Relaxed structures: Bi(0001) on Ti-ended Ti2SnC(0001) (211 MAX structure)

The metal film is strained to fit the substrate, and the learned potential PET-MAD placed it. DFT then relaxed the substrate's upper half and the film's two nearest planes, with the rest of the film rigid.

The strained film alone (42 Bi atoms), relaxed in r2SCAN+rVV10:
42
Lattice="-3.1561 10.9331 0 -7.8903 -8.1998 0 0 0 35.1333" pbc="T T F"
Bi -8.158 -5.083 19.542
Bi -6.36 -1.208 19.538
Bi -2.079 -0.807 19.516
Bi -8.839 2.323 19.52
Bi -4.557 2.713 19.503
Bi -7.053 6.224 19.53
Bi -2.746 6.613 19.524
Bi -7.938 -7.579 21.213
Bi -6.133 -3.668 21.246
Bi -8.62 -0.149 21.22
Bi -4.327 0.25 21.211
Bi -6.803 3.745 21.211
Bi -2.544 4.139 21.218
Bi -5.008 7.66 21.211
Bi -5.906 -6.137 23.956
Bi -8.386 -2.623 23.956
Bi -4.102 -2.233 23.956
Bi -6.582 1.282 23.956
Bi -2.299 1.672 23.956
Bi -4.779 5.186 23.956
Bi -2.975 9.091 23.956
Bi -8.16 -5.096 25.569
Bi -6.357 -1.191 25.569
Bi -2.073 -0.801 25.569
Bi -8.837 2.323 25.569
Bi -4.553 2.713 25.569
Bi -7.033 6.228 25.569
Bi -2.75 6.618 25.569
Bi -7.935 -7.569 27.967
Bi -6.131 -3.664 27.967
Bi -8.611 -0.15 27.967
Bi -4.328 0.24 27.967
Bi -6.808 3.755 27.967
Bi -2.524 4.145 27.967
Bi -5.004 7.659 27.967
Bi -5.906 -6.137 29.58
Bi -8.386 -2.623 29.58
Bi -4.102 -2.233 29.58
Bi -6.582 1.282 29.58
Bi -2.299 1.672 29.58
Bi -4.779 5.186 29.58
Bi -2.975 9.091 29.58

The substrate's slab alone (26 C, 26 Sn and 52 Ti atoms), relaxed in r2SCAN+rVV10:
104
Lattice="-3.1561 10.9331 0 -7.8903 -8.1998 0 0 0 35.1333" pbc="T T F"
Sn -7.885 -6.381 5.5
Sn -6.307 -3.647 5.5
Sn -7.885 -0.914 5.5
Sn -4.729 -0.914 5.5
Sn -1.573 -0.914 5.5
Sn -9.463 1.819 5.5
Sn -6.307 1.819 5.5
Sn -3.151 1.819 5.5
Sn -7.885 4.552 5.5
Sn -4.729 4.552 5.5
Sn -1.573 4.552 5.5
Sn -6.307 7.286 5.5
Sn -3.151 7.286 5.5
Ti -7.89 -4.556 7.999
Ti -4.734 -4.555 7.999
Ti -9.468 -1.822 7.999
Ti -6.312 -1.822 7.999
Ti -3.156 -1.822 7.999
Ti -7.89 0.911 7.999
Ti -4.734 0.911 7.999
Ti -1.578 0.911 7.999
Ti -9.468 3.644 7.999
Ti -6.312 3.644 7.999
Ti -3.156 3.644 7.999
Ti -4.734 6.378 7.999
Ti -3.156 9.111 7.999
C -6.313 -5.467 9.098
C -7.891 -2.733 9.098
C -4.734 -2.733 9.098
C -9.469 0 9.098
C -6.313 0 9.098
C -3.156 0 9.098
C 0 0 9.098
C -7.891 2.733 9.098
C -4.734 2.733 9.098
C -1.578 2.733 9.098
C -6.312 5.467 9.098
C -3.156 5.467 9.098
C -4.734 8.2 9.098
Ti -7.89 -6.378 10.214
Ti -6.312 -3.644 10.214
Ti -7.89 -0.911 10.214
Ti -4.734 -0.911 10.214
Ti -1.578 -0.911 10.214
Ti -9.468 1.822 10.214
Ti -6.312 1.822 10.214
Ti -3.156 1.822 10.214
Ti -7.89 4.555 10.214
Ti -4.734 4.556 10.214
Ti -1.578 4.556 10.214
Ti -6.312 7.289 10.214
Ti -3.156 7.289 10.214
Sn -7.89 -4.556 12.525
Sn -4.734 -4.555 12.525
Sn -9.468 -1.822 12.525
Sn -6.312 -1.822 12.525
Sn -3.156 -1.822 12.525
Sn -7.89 0.911 12.525
Sn -4.734 0.911 12.525
Sn -1.578 0.911 12.525
Sn -9.468 3.644 12.525
Sn -6.312 3.644 12.525
Sn -3.156 3.644 12.525
Sn -4.734 6.378 12.525
Sn -3.156 9.111 12.525
Ti -7.89 -6.378 14.842
Ti -6.312 -3.645 14.842
Ti -7.89 -0.912 14.842
Ti -4.734 -0.911 14.842
Ti -1.578 -0.911 14.842
Ti -9.468 1.822 14.842
Ti -6.312 1.822 14.842
Ti -3.156 1.822 14.842
Ti -7.89 4.555 14.842
Ti -4.734 4.555 14.842
Ti -1.578 4.555 14.842
Ti -6.312 7.288 14.842
Ti -3.156 7.288 14.842
C -6.312 -5.467 15.992
C -7.89 -2.733 15.992
C -4.734 -2.733 15.992
C -9.468 0 15.992
C -6.312 0 15.992
C -3.156 0 15.992
C 0 0 15.992
C -7.89 2.733 15.992
C -4.734 2.733 15.992
C -1.578 2.733 15.992
C -6.312 5.466 15.992
C -3.156 5.466 15.992
C -4.734 8.2 15.992
Ti -7.89 -4.556 17.037
Ti -4.734 -4.556 17.037
Ti -9.468 -1.822 17.037
Ti -6.312 -1.822 17.037
Ti -3.156 -1.822 17.037
Ti -7.89 0.911 17.037
Ti -4.734 0.911 17.037
Ti -1.578 0.911 17.037
Ti -9.468 3.644 17.037
Ti -6.312 3.644 17.037
Ti -3.156 3.644 17.037
Ti -4.734 6.378 17.037
Ti -3.156 9.111 17.037

The strained film alone (42 Bi atoms), relaxed in r2SCAN+rVV10:
42
Lattice="-3.1561 10.9331 0 -7.8903 -8.1998 0 0 0 35.1333" pbc="T T F"
Bi -8.165 -5.086 18.788
Bi -6.362 -1.181 18.788
Bi -2.078 -0.791 18.788
Bi -8.841 2.333 18.788
Bi -4.558 2.724 18.788
Bi -7.038 6.238 18.788
Bi -2.755 6.628 18.788
Bi -7.94 -7.559 20.495
Bi -6.136 -3.654 20.495
Bi -8.616 -0.14 20.495
Bi -4.333 0.251 20.495
Bi -6.813 3.765 20.495
Bi -2.529 4.155 20.495
Bi -5.009 7.669 20.495
Bi -5.902 -6.13 23.27
Bi -8.382 -2.615 23.27
Bi -4.098 -2.225 23.27
Bi -6.578 1.289 23.27
Bi -2.295 1.68 23.27
Bi -4.775 5.194 23.27
Bi -2.971 9.099 23.27
Bi -8.156 -5.088 24.883
Bi -6.353 -1.184 24.883
Bi -2.069 -0.793 24.883
Bi -8.832 2.331 24.883
Bi -4.549 2.721 24.883
Bi -7.029 6.235 24.883
Bi -2.746 6.626 24.883
Bi -7.931 -7.561 27.281
Bi -6.127 -3.657 27.281
Bi -8.607 -0.142 27.281
Bi -4.324 0.248 27.281
Bi -6.803 3.762 27.281
Bi -2.52 4.153 27.281
Bi -5 7.667 27.281
Bi -5.902 -6.13 28.894
Bi -8.382 -2.615 28.894
Bi -4.098 -2.225 28.894
Bi -6.578 1.289 28.894
Bi -2.295 1.68 28.894
Bi -4.775 5.194 28.894
Bi -2.971 9.099 28.894
